Relaxed structures from a DFT study of interstitial H in amorphous InGaZnO4

They can include metastable forms and reference structures, such as a clean host or a free molecule. Learned potentials proposed many of the starting structures, and made any amorphous part.

A periodic cell (Ga24HIn24O96Zn24, charge +1), relaxed in r2SCAN:
169
Lattice="12.9318 0 0 0 12.9318 0 0 0 12.9318" pbc="T T T"
O 10.528 7.905 0.036
O 11.233 1.596 0.128
Zn 10.933 6.075 0.296
O 12.914 6.146 0.304
O 4.241 8.813 0.332
Zn 2.549 9.761 0.27
In 6.387 7.213 0.389
O 7.86 5.683 0.582
O 1.673 11.614 0.62
O 5.312 1.219 0.748
Ga 3.306 5.423 0.809
O 0.855 9.048 0.843
O 2.232 1.309 0.864
Ga 1.6 3.032 0.859
Ga 0.042 10.728 1.026
In 5.433 10.299 1.132
In 11.047 3.335 1.331
O 4.959 5.875 1.354
Ga 0.438 7.435 1.546
Ga 8.598 11.537 1.597
O 8.965 3.222 1.791
Zn 10.377 8.584 1.803
O 6.777 11.832 1.811
O 6.693 8.734 1.852
O 0.062 3.022 1.962
H 3.514 1.594 2.109
O 2.431 4.249 2.053
O 10.797 5.311 2.174
Zn 2.143 12.777 2.229
In 8.692 5.357 2.445
O 9.475 10.159 2.425
O 3.947 11.466 2.372
O 9.63 12.856 2.403
O 1.804 6.634 2.475
In 5.448 0.222 2.836
O 12.117 8.023 2.823
O 12.498 10.959 2.761
O 3.595 1.255 3.024
In 8.804 1.609 3.142
Zn 5.317 5.402 3.127
O 9.288 7.384 3.072
O 6.756 1.766 3.307
Ga 1.348 4.928 3.415
Zn 10.792 11.573 3.439
In 7.907 8.917 3.519
Ga 0.035 2.21 3.625
O 0.856 0.533 3.745
O 7.148 5.033 3.784
O 2.325 9.119 3.767
Zn 0.311 9.491 3.788
O 11.129 2.443 3.884
Ga 2.813 7.372 3.851
Ga 3.613 10.501 3.92
In 11.068 6.521 3.984
O 4.584 6.984 4.059
Zn 3.183 2.748 4.179
O 4.577 3.988 4.341
O 5.212 9.725 4.323
O 1.359 3.256 4.38
O 12.726 5.34 4.431
In 6.484 3.164 4.811
O 9.543 5.109 4.938
O 2.288 5.847 4.92
O 8.101 10.357 4.947
O 5.372 12.541 4.891
O 2.642 11.488 5.123
O 8.678 2.299 5.183
Ga 10.224 3.35 5.216
O 7.18 7.593 5.216
Ga 1.754 0.14 5.295
O 10.607 11.945 5.297
Ga 5.36 8.206 5.365
Ga 7.713 5.786 5.535
Zn 6.369 11.019 5.545
Zn 4.21 5.561 5.741
O 0.167 9.535 5.699
O 2.959 1.45 5.873
Ga 0.808 5.387 6.024
O 11.178 7.165 6
O 6.288 4.813 6.25
Ga 9.28 11.072 6.291
Zn 1.615 10.519 6.503
In 4.808 0.588 6.594
O 4.319 7.375 6.638
Zn 8.114 1.222 6.726
O 6.302 2.099 6.676
Ga 12.545 8.159 6.726
Zn 11.833 12.388 6.698
O 7.775 12.198 6.796
O 0.842 12.525 6.843
O 10.709 3.595 6.932
O 5.952 9.512 6.903
O 0.662 3.85 7.007
In 10.399 5.667 7.214
In 7.782 8.425 7.197
O 9.524 9.432 7.161
O 3.515 4.604 7.323
O 8.453 6.287 7.257
O 0.695 6.7 7.282
In 2.41 2.828 7.395
In 5.441 3.765 7.92
O 2.521 9.971 8.03
O 10.44 11.656 7.955
In 4.265 8.828 8.126
O 11.862 0.978 8.227
O 4.182 2.016 8.322
O 5.039 12.393 8.315
In 12.202 3.12 8.399
O 12.312 8.643 8.473
O 8.617 1.015 8.695
Zn 10.694 9.782 8.71
Zn 2.87 5.797 8.83
In 7.068 12.261 8.794
In 0.907 0.086 9.033
Ga 10.31 0.264 8.98
O 11.417 5.183 8.986
O 1.343 2.222 9.114
O 7.223 7.901 9.104
Zn 12.765 6.607 9.156
O 6.462 4.808 9.312
Zn 7.887 6.065 9.289
O 2.967 7.594 9.397
In 1.231 9.334 9.571
O 0.14 11.167 9.587
Ga 4.422 0.753 9.704
O 3.883 4.479 9.951
O 7.669 10.782 10.023
O 1.193 5.302 10.143
O 5.026 9.408 10.051
O 2.93 12.487 10.124
O 6.252 0.731 10.339
Zn 7.849 2.007 10.261
O 11.35 2.89 10.291
O 9.441 6.244 10.413
Ga 6.835 9.155 10.368
O 8.601 3.7 10.548
Ga 10.269 4.528 10.548
O 10.232 9.395 10.561
In 2.27 3.447 10.729
O 10.35 12.646 10.735
Ga 5.432 4.939 10.833
O 0.183 7.806 10.839
Zn 4.024 10.93 10.77
Zn 12.109 11.805 11.131
O 0.331 0.532 11.171
O 3.671 1.729 11.224
O 2.514 9.723 11.23
Zn 9.254 10.912 11.181
In 3.825 7.943 11.312
Zn 9.191 7.824 11.439
O 5.449 6.629 11.502
Ga 12.282 2.072 11.636
Ga 0.973 6.337 11.684
Zn 11.75 8.896 11.747
O 6.019 3.651 12.026
O 7.479 8.585 11.987
In 2.244 0.184 12.064
O 0.725 3.207 12.148
O 8.074 1.603 12.273
O 5.153 11.48 12.28
Zn 9.729 0.619 12.447
In 6.595 0.049 12.451
O 10.42 4.407 12.464
O 2.607 6.577 12.478
Ga 4.672 2.544 12.625
In 8.117 3.752 12.632
O 11.765 10.69 12.622
O 3.273 3.79 12.739
O 8.579 11.883 12.723

A periodic cell (Ga24HIn24O96Zn24, charge +1), relaxed in HSE06:
169
Lattice="12.9318 0 0 0 12.9318 0 0 0 12.9318" pbc="T T T"
O 10.522 7.899 0.035
O 11.218 1.613 0.1
Zn 10.954 6.074 0.306
O 12.925 6.186 0.299
O 4.247 8.832 0.317
Zn 2.546 9.766 0.257
In 6.391 7.202 0.383
O 7.846 5.661 0.592
O 1.674 11.637 0.607
O 5.324 1.217 0.741
Ga 3.321 5.416 0.785
O 2.257 1.322 0.855
Ga 1.593 3.031 0.861
O 0.874 9.068 0.89
Ga 0.055 10.743 1.03
In 5.436 10.295 1.137
In 11.041 3.333 1.317
O 4.955 5.888 1.359
Ga 0.441 7.451 1.56
Ga 8.583 11.542 1.605
O 8.973 3.215 1.79
Zn 10.368 8.579 1.805
O 6.689 8.724 1.849
O 6.767 11.817 1.835
O 0.042 2.974 1.937
O 2.383 4.292 2.017
H 3.54 1.603 2.101
O 10.791 5.301 2.178
Zn 2.165 12.793 2.22
In 8.695 5.351 2.439
O 9.455 10.157 2.416
O 3.95 11.46 2.385
O 9.603 12.86 2.417
O 1.779 6.661 2.52
In 5.455 0.214 2.846
O 12.101 8.019 2.824
O 12.487 10.964 2.756
O 3.619 1.266 3.012
In 8.795 1.618 3.14
Zn 5.318 5.418 3.133
O 9.282 7.374 3.074
O 6.757 1.758 3.317
Ga 1.353 4.954 3.424
Zn 10.778 11.577 3.434
In 7.905 8.906 3.511
Ga 0.039 2.214 3.617
O 0.879 0.549 3.754
O 7.156 5.029 3.774
O 2.323 9.127 3.801
Zn 0.299 9.497 3.791
O 11.143 2.44 3.901
Ga 2.805 7.383 3.878
Ga 3.609 10.505 3.934
In 11.065 6.516 3.982
O 4.571 6.982 4.078
Zn 3.182 2.741 4.186
O 1.361 3.271 4.349
O 4.577 3.988 4.338
O 5.195 9.719 4.342
O 12.724 5.345 4.435
In 6.479 3.171 4.795
O 9.544 5.105 4.933
O 2.28 5.851 4.938
O 8.093 10.336 4.94
O 5.377 12.544 4.898
O 2.648 11.5 5.138
O 8.687 2.294 5.173
Ga 10.226 3.349 5.211
O 7.178 7.586 5.215
Ga 1.756 0.145 5.309
O 10.6 11.923 5.3
Ga 5.361 8.202 5.376
Ga 7.722 5.783 5.524
Zn 6.364 11.005 5.542
Zn 4.197 5.562 5.746
O 0.165 9.527 5.704
O 2.958 1.457 5.89
Ga 0.797 5.373 6.028
O 11.173 7.163 5.994
O 6.309 4.798 6.238
Ga 9.269 11.059 6.282
Zn 1.616 10.517 6.501
In 4.811 0.596 6.587
O 4.326 7.372 6.648
Zn 8.101 1.211 6.711
O 6.297 2.101 6.651
Ga 12.539 8.154 6.726
Zn 11.828 12.371 6.7
O 7.776 12.186 6.8
O 0.836 12.534 6.848
O 10.726 3.614 6.917
O 5.95 9.493 6.91
O 0.681 3.836 7.012
In 10.4 5.671 7.204
O 8.46 6.283 7.246
In 7.774 8.413 7.192
O 9.497 9.433 7.168
O 3.537 4.592 7.335
O 0.67 6.688 7.276
In 2.429 2.83 7.418
In 5.46 3.761 7.897
O 2.514 9.936 8.023
O 10.446 11.649 7.955
In 4.26 8.817 8.13
O 11.852 0.988 8.239
O 4.203 2.025 8.323
O 5.048 12.414 8.301
In 12.197 3.127 8.385
O 12.319 8.653 8.467
O 8.61 0.999 8.692
Zn 10.683 9.766 8.707
In 7.061 12.256 8.789
Zn 2.886 5.792 8.85
In 0.892 0.103 9.033
Ga 10.303 0.251 8.973
O 11.405 5.197 8.971
O 1.357 2.217 9.115
O 7.229 7.9 9.095
Zn 12.77 6.605 9.157
O 6.456 4.783 9.31
Zn 7.875 6.061 9.275
O 2.992 7.587 9.407
In 1.233 9.35 9.572
O 0.167 11.186 9.595
Ga 4.423 0.759 9.703
O 3.872 4.477 9.972
O 5.029 9.402 10.043
O 7.654 10.78 10.012
O 2.948 12.492 10.145
O 1.196 5.311 10.16
O 6.247 0.714 10.341
Zn 7.851 1.992 10.263
O 11.377 2.924 10.281
O 9.424 6.229 10.413
Ga 6.833 9.149 10.358
Ga 10.264 4.531 10.549
O 8.613 3.68 10.562
O 10.221 9.4 10.564
In 2.27 3.451 10.738
O 10.344 12.641 10.728
Ga 5.43 4.928 10.831
O 0.191 7.824 10.831
Zn 4.037 10.924 10.791
Zn 12.11 11.817 11.129
O 0.33 0.547 11.167
O 3.67 1.737 11.22
O 2.522 9.712 11.221
Zn 9.232 10.919 11.174
In 3.838 7.944 11.312
Zn 9.192 7.817 11.433
O 5.441 6.613 11.511
Ga 12.283 2.087 11.626
Ga 0.986 6.367 11.682
Zn 11.737 8.899 11.748
O 6.021 3.648 12.026
O 7.468 8.562 11.972
In 2.232 0.207 12.056
O 0.738 3.198 12.146
O 8.063 1.601 12.275
O 5.186 11.466 12.291
In 6.59 0.05 12.448
Zn 9.719 0.618 12.437
O 10.425 4.413 12.465
O 2.615 6.588 12.481
Ga 4.676 2.538 12.619
In 8.114 3.747 12.626
O 11.798 10.691 12.615
O 3.287 3.785 12.743
O 8.564 11.887 12.733

A periodic cell (Ga24HIn24O96Zn24, charge +1), relaxed in r2SCAN:
169
Lattice="12.9318 0 0 0 12.9318 0 0 0 12.9318" pbc="T T T"
In 8.079 3.679 0.004
O 10.568 7.841 0.003
O 11.156 1.645 0.158
O 4.372 8.802 0.249
Zn 2.632 9.703 0.215
O 0.088 6.155 0.291
O 7.927 1.516 0.404
Zn 11.055 6.047 0.382
In 6.382 7.204 0.399
O 1.714 11.6 0.545
O 7.832 5.675 0.702
O 2.414 1.278 0.783
O 5.031 1.331 0.779
O 0.942 9.059 0.838
H 4.082 1.058 0.867
Ga 1.647 2.969 0.877
Ga 3.227 5.52 0.868
Ga 0.083 10.717 0.99
In 5.542 10.28 1.126
O 4.94 5.866 1.329
Ga 0.548 7.439 1.539
In 11.072 3.285 1.563
Ga 8.669 11.57 1.618
Zn 10.404 8.591 1.756
O 6.676 8.69 1.91
O 6.786 11.931 1.861
O 0.15 2.898 2.006
O 8.962 3.367 2.001
Zn 2.393 12.653 2.04
O 2.531 4.136 2.079
O 10.862 5.339 2.24
O 1.979 6.55 2.337
O 9.369 10.071 2.305
O 4.03 11.29 2.37
O 9.646 12.887 2.494
In 8.731 5.449 2.565
In 8.352 1.523 2.708
O 12.553 11.023 2.717
O 12.207 8.038 2.779
In 5.261 0.022 3.146
Zn 5.323 5.339 3.086
O 9.368 7.424 3.118
O 6.399 1.733 3.283
O 3.198 0.734 3.442
Ga 1.455 4.836 3.438
In 7.963 8.948 3.525
Zn 11.176 12.113 3.533
O 2.302 9.019 3.69
Ga 0.025 2.262 3.778
O 11.148 2.643 3.803
O 7.115 5.006 3.828
Ga 2.886 7.316 3.799
Zn 0.305 9.544 3.79
Zn 3.264 2.593 3.902
Ga 3.566 10.371 3.949
In 11.171 6.551 3.965
O 4.648 6.938 4.056
O 0.303 0.521 4.204
O 4.55 3.916 4.287
O 1.482 3.201 4.416
O 12.834 5.359 4.378
O 5.184 9.699 4.422
In 6.446 3.136 4.844
O 9.5 5.116 4.941
O 2.343 5.844 4.884
O 8.525 2.225 4.986
O 8.13 10.326 5.017
O 2.523 11.396 5.033
Ga 1.867 0.173 5.101
Ga 10.056 3.278 5.119
O 5.394 12.447 5.142
O 7.219 7.583 5.236
Ga 5.396 8.149 5.39
O 10.644 12.054 5.352
Ga 7.661 5.765 5.555
Zn 4.221 5.517 5.717
O 0.162 9.571 5.69
Zn 6.416 10.942 5.703
O 2.983 1.398 5.965
Ga 0.847 5.45 6.012
O 11.254 7.139 5.973
O 6.197 4.835 6.303
Ga 9.35 11.099 6.303
Zn 8.088 1.18 6.61
Zn 1.551 10.628 6.557
In 4.778 0.6 6.748
O 6.284 2.107 6.721
O 4.332 7.337 6.652
Ga 12.574 8.191 6.719
Zn 11.907 12.526 6.689
O 10.58 3.484 6.86
O 7.822 12.173 6.861
O 0.918 12.557 6.891
O 0.602 3.9 6.953
O 6.007 9.44 6.98
In 10.402 5.588 7.077
In 7.871 8.418 7.202
O 9.604 9.445 7.169
In 2.323 2.806 7.307
O 3.438 4.587 7.294
O 8.451 6.233 7.265
O 0.798 6.772 7.26
In 5.34 3.765 7.957
O 2.531 9.994 8.027
O 10.459 11.715 7.994
In 4.257 8.837 8.106
O 11.83 1.058 8.254
O 4.145 2.015 8.379
In 12.142 3.201 8.356
O 12.342 8.687 8.462
O 5.141 12.427 8.482
O 8.568 1.146 8.636
Zn 2.859 5.827 8.748
Zn 10.737 9.845 8.734
O 11.434 5.258 8.835
In 7.178 12.336 8.885
In 0.868 0.132 8.998
Ga 10.256 0.347 8.973
O 1.323 2.278 9.09
Zn 12.752 6.639 9.103
O 7.353 7.832 9.128
Zn 7.909 5.973 9.201
O 6.76 4.318 9.414
O 3.014 7.591 9.375
In 1.244 9.384 9.576
O 0.141 11.206 9.645
Ga 4.462 0.793 9.783
Zn 7.542 2.379 9.928
O 4.044 4.503 9.857
O 5.096 9.396 10.037
O 7.701 10.766 10.037
O 1.266 5.327 10.117
O 2.97 12.508 10.15
O 11.45 3.025 10.324
Ga 6.903 9.117 10.356
O 6.321 0.866 10.493
O 9.281 5.93 10.556
O 10.2 9.342 10.56
In 2.281 3.501 10.658
O 10.251 12.745 10.748
Ga 10.194 4.332 10.817
Ga 5.558 4.9 10.817
O 0.198 7.816 10.798
Zn 4.095 10.94 10.756
O 8.828 3.057 11.093
Zn 12.011 11.867 11.124
O 0.248 0.569 11.155
O 3.658 1.82 11.2
In 3.919 7.922 11.249
O 2.59 9.719 11.194
Zn 9.26 10.882 11.236
O 5.574 6.596 11.415
Zn 9.207 7.681 11.443
Ga 1.034 6.387 11.644
Ga 12.256 2.123 11.709
Zn 11.746 8.881 11.714
In 2.149 0.198 11.974
O 7.526 8.539 11.989
O 6.079 3.639 12.073
O 0.793 3.141 12.164
O 5.147 11.548 12.334
Zn 9.574 0.803 12.402
O 2.654 6.666 12.444
In 6.595 0.066 12.594
Ga 4.596 2.719 12.552
O 11.802 10.666 12.588
O 3.231 3.945 12.663
O 10.486 4.373 12.664
O 8.573 11.902 12.724

A periodic cell (Ga24HIn24O96Zn24, charge +1), relaxed in HSE06:
169
Lattice="12.9318 0 0 0 12.9318 0 0 0 12.9318" pbc="T T T"
In 8.034 3.653 0.033
O 11.139 1.659 0.131
O 4.38 8.81 0.241
Zn 2.634 9.709 0.205
O 0.102 6.203 0.283
O 7.907 1.5 0.417
Zn 11.084 6.045 0.402
In 6.386 7.196 0.398
O 1.713 11.631 0.546
O 5.036 1.346 0.749
O 7.81 5.646 0.716
O 2.429 1.297 0.764
Ga 3.233 5.521 0.846
H 4.096 1.077 0.87
Ga 1.625 2.967 0.873
O 0.969 9.088 0.888
Ga 0.099 10.735 0.996
In 5.53 10.27 1.149
O 4.933 5.882 1.334
Ga 0.563 7.459 1.55
In 11.062 3.272 1.565
Ga 8.631 11.56 1.61
Zn 10.395 8.591 1.748
O 6.688 8.691 1.903
O 6.766 11.915 1.876
O 0.124 2.831 1.975
O 8.957 3.353 2
O 2.469 4.182 2.029
Zn 2.417 12.683 2.037
O 10.854 5.327 2.251
O 9.372 10.083 2.309
O 1.976 6.582 2.368
O 4.031 11.278 2.394
O 9.6 12.879 2.481
In 8.735 5.441 2.558
In 8.339 1.521 2.707
O 12.521 11.015 2.711
O 12.198 8.035 2.771
Zn 5.324 5.353 3.09
O 9.362 7.416 3.107
In 5.27 0.005 3.175
O 6.406 1.713 3.297
O 3.254 0.745 3.431
Ga 1.464 4.869 3.437
In 7.97 8.938 3.52
Zn 11.065 12.008 3.5
O 2.3 9.029 3.742
Ga 0.03 2.257 3.76
O 11.158 2.653 3.801
O 7.123 5.005 3.819
Ga 2.885 7.329 3.824
Zn 0.293 9.547 3.79
Zn 3.259 2.585 3.941
In 11.174 6.554 3.953
Ga 3.561 10.379 3.976
O 4.644 6.942 4.07
O 0.346 0.54 4.218
O 4.558 3.914 4.277
O 1.477 3.223 4.373
O 12.842 5.383 4.379
O 5.169 9.692 4.447
In 6.448 3.141 4.828
O 9.497 5.117 4.933
O 2.348 5.844 4.893
O 8.527 2.23 4.983
O 8.121 10.319 4.999
Ga 10.056 3.281 5.107
O 2.551 11.419 5.074
Ga 1.852 0.173 5.159
O 7.221 7.579 5.24
O 5.408 12.445 5.161
O 10.628 12.014 5.341
Ga 5.402 8.143 5.4
Ga 7.668 5.762 5.546
Zn 4.225 5.515 5.721
O 0.151 9.586 5.689
Zn 6.41 10.92 5.711
O 11.24 7.163 5.947
O 2.978 1.409 5.98
Ga 0.85 5.442 6.011
O 6.218 4.819 6.293
Ga 9.33 11.084 6.295
Zn 8.07 1.173 6.602
Zn 1.554 10.618 6.563
In 4.778 0.607 6.742
O 6.275 2.108 6.694
O 4.35 7.331 6.663
Ga 12.568 8.197 6.704
Zn 11.891 12.5 6.675
O 10.588 3.503 6.837
O 7.828 12.166 6.867
O 0.9 12.555 6.909
O 0.63 3.89 6.953
In 10.41 5.604 7.043
O 6.01 9.42 6.995
O 0.792 6.788 7.225
In 7.861 8.396 7.21
O 9.565 9.449 7.18
In 2.344 2.812 7.339
O 3.47 4.572 7.301
O 8.462 6.227 7.254
In 5.362 3.753 7.94
O 2.528 9.956 8.026
O 10.473 11.715 7.987
In 4.257 8.821 8.114
O 11.808 1.083 8.262
In 12.127 3.231 8.335
O 4.165 2.016 8.375
O 12.357 8.712 8.444
O 5.151 12.449 8.467
O 8.554 1.127 8.647
Zn 10.727 9.83 8.725
O 11.483 5.287 8.751
Zn 2.904 5.813 8.771
In 7.168 12.325 8.879
In 0.812 0.17 8.994
Ga 10.248 0.337 8.969
O 1.33 2.277 9.094
Zn 12.786 6.655 9.078
O 7.371 7.816 9.133
Zn 7.928 5.953 9.189
O 6.755 4.307 9.409
O 3.057 7.574 9.385
In 1.244 9.417 9.581
O 0.169 11.239 9.661
Ga 4.461 0.792 9.784
Zn 7.541 2.361 9.949
O 4.045 4.487 9.861
O 5.105 9.385 10.035
O 7.686 10.759 10.023
O 1.283 5.34 10.129
O 3.013 12.499 10.194
O 11.447 3.066 10.314
Ga 6.906 9.101 10.351
O 6.31 0.851 10.506
O 9.312 5.907 10.533
O 10.196 9.346 10.557
In 2.276 3.513 10.666
O 10.247 12.735 10.742
Ga 5.555 4.894 10.811
O 0.211 7.839 10.782
Zn 4.115 10.926 10.788
Ga 10.167 4.307 10.871
O 8.808 3.042 11.138
Zn 12.015 11.882 11.135
O 0.246 0.593 11.155
O 3.641 1.837 11.179
O 2.597 9.703 11.189
Zn 9.241 10.888 11.218
In 3.932 7.921 11.253
O 5.566 6.581 11.427
Zn 9.216 7.666 11.43
Ga 1.046 6.419 11.636
Ga 12.248 2.147 11.697
Zn 11.736 8.882 11.713
In 2.142 0.217 11.966
O 7.527 8.505 11.976
O 6.07 3.634 12.063
O 0.791 3.148 12.157
Zn 9.562 0.794 12.409
O 5.174 11.524 12.361
Ga 4.581 2.718 12.528
O 2.656 6.686 12.45
In 6.579 0.062 12.602
O 3.239 3.957 12.647
O 11.836 10.664 12.583
O 10.502 4.375 12.689
O 8.552 11.898 12.723
O 10.564 7.831 12.93

A periodic cell (Ga24HIn24O96Zn24, charge +1), relaxed in r2SCAN:
169
Lattice="12.9318 0 0 0 12.9318 0 0 0 12.9318" pbc="T T T"
In 7.99 3.613 0.035
O 11.231 1.649 0.177
O 0.075 6.183 0.252
O 4.384 8.759 0.254
Zn 2.701 9.812 0.273
O 8.008 1.474 0.406
Zn 11.048 6.058 0.37
In 6.392 7.177 0.379
O 1.685 11.681 0.643
O 5.08 1.118 0.734
O 7.822 5.634 0.687
O 2.147 1.392 0.789
Ga 1.595 3.12 0.823
O 1.011 9.075 0.846
Ga 3.254 5.512 0.879
In 5.628 10.235 1.032
Ga 0.097 10.702 0.969
O 4.956 5.874 1.347
Ga 0.572 7.448 1.495
Ga 8.648 11.544 1.55
In 11.047 3.301 1.552
Zn 10.418 8.596 1.752
O 6.809 11.891 1.786
O 6.77 8.675 1.872
O 8.948 3.351 2.029
O 0.161 3.226 2.069
O 2.614 4.102 2.144
Zn 1.854 0.077 2.173
O 10.834 5.351 2.233
O 4.093 11.183 2.239
O 1.961 6.501 2.302
O 9.492 10.15 2.379
O 9.614 12.861 2.428
In 8.723 5.452 2.55
In 5.116 0.146 2.663
In 8.342 1.487 2.719
O 12.217 8.003 2.748
O 12.477 10.937 2.686
Zn 5.338 5.344 3.099
O 9.371 7.44 3.106
O 3.247 0.776 3.397
O 6.407 1.623 3.361
Ga 1.38 4.774 3.4
Zn 10.845 11.68 3.431
In 7.973 8.947 3.533
Ga 0.055 2.261 3.723
Zn 3.278 2.662 3.736
O 2.284 8.971 3.657
O 0.619 0.501 3.79
O 11.183 2.568 3.816
O 7.13 5.006 3.838
Ga 2.862 7.258 3.774
Zn 0.288 9.499 3.752
Ga 3.577 10.285 3.757
In 11.169 6.547 3.959
O 4.635 6.942 4.05
O 4.58 3.917 4.289
O 1.495 3.156 4.447
O 12.809 5.335 4.392
O 5.175 9.696 4.426
In 6.457 3.12 4.837
O 9.525 5.118 4.939
O 2.331 5.802 4.854
O 8.11 10.394 4.948
Ga 1.96 0.181 5.047
O 8.548 2.231 4.986
O 2.743 11.416 4.999
Ga 10.088 3.274 5.107
H 4.321 12.017 5.097
O 5.223 12.426 5.12
O 7.221 7.583 5.239
O 10.64 11.936 5.305
Ga 5.388 8.143 5.382
Ga 7.667 5.759 5.564
Zn 4.215 5.504 5.707
O 0.224 9.581 5.656
Zn 6.4 10.928 5.671
O 3.017 1.354 6.018
Ga 0.85 5.453 6.001
O 11.268 7.171 5.96
O 6.203 4.828 6.31
Ga 9.301 11.098 6.297
Zn 1.636 10.636 6.482
Zn 8.14 1.213 6.627
O 6.328 2.123 6.735
O 4.352 7.317 6.659
Ga 12.614 8.207 6.694
Zn 11.898 12.416 6.656
O 0.91 12.56 6.739
In 4.828 0.682 6.824
O 7.763 12.199 6.817
O 10.581 3.481 6.855
O 0.604 3.91 6.947
O 6.007 9.445 6.971
In 10.414 5.601 7.062
O 0.833 6.793 7.232
In 7.84 8.381 7.237
O 9.547 9.444 7.15
In 2.328 2.826 7.266
O 3.441 4.6 7.297
O 8.451 6.213 7.276
In 5.338 3.813 7.99
O 2.551 10.013 8
O 10.443 11.712 7.961
In 4.259 8.826 8.101
O 11.861 1.039 8.212
In 12.142 3.206 8.344
O 4.17 2.05 8.422
O 12.362 8.716 8.43
O 5.133 12.424 8.488
O 8.597 1.13 8.63
Zn 10.723 9.817 8.69
O 11.478 5.272 8.789
Zn 2.844 5.841 8.756
In 7.175 12.331 8.877
In 0.892 0.159 8.956
Ga 10.296 0.347 8.963
O 1.341 2.28 9.055
Zn 12.773 6.658 9.075
O 7.328 7.797 9.15
Zn 7.885 5.94 9.235
O 2.992 7.616 9.382
O 6.739 4.299 9.478
In 1.275 9.405 9.572
O 0.178 11.239 9.585
Ga 4.459 0.8 9.819
Zn 7.553 2.369 9.916
O 4.026 4.513 9.869
O 7.754 10.723 9.945
O 5.093 9.367 10.018
O 1.276 5.327 10.076
O 2.986 12.505 10.181
O 11.391 2.991 10.292
Ga 6.897 9.121 10.353
O 6.335 0.864 10.458
O 9.318 5.934 10.529
O 10.215 9.314 10.519
In 2.295 3.493 10.652
Zn 4.11 10.933 10.734
O 10.305 12.74 10.734
Ga 10.166 4.315 10.845
O 0.221 7.819 10.769
Ga 5.507 4.818 10.912
O 0.291 0.61 11.134
O 8.778 3.088 11.116
Zn 12.082 11.89 11.103
O 3.621 1.807 11.237
O 2.596 9.742 11.23
Zn 9.3 10.878 11.168
In 3.91 7.916 11.265
O 5.554 6.547 11.432
Zn 9.211 7.681 11.416
Ga 1.038 6.368 11.613
Ga 12.275 2.151 11.682
Zn 11.755 8.864 11.681
In 2.181 0.208 12.038
O 7.526 8.53 11.977
O 0.725 3.297 12.11
O 5.972 3.548 12.171
O 5.333 11.419 12.195
O 2.659 6.615 12.427
Zn 9.656 0.746 12.453
O 11.851 10.652 12.531
In 6.61 0.083 12.552
Ga 4.507 2.548 12.733
O 3.215 3.909 12.706
O 10.519 4.37 12.663
O 8.622 11.867 12.666
O 10.559 7.858 12.927
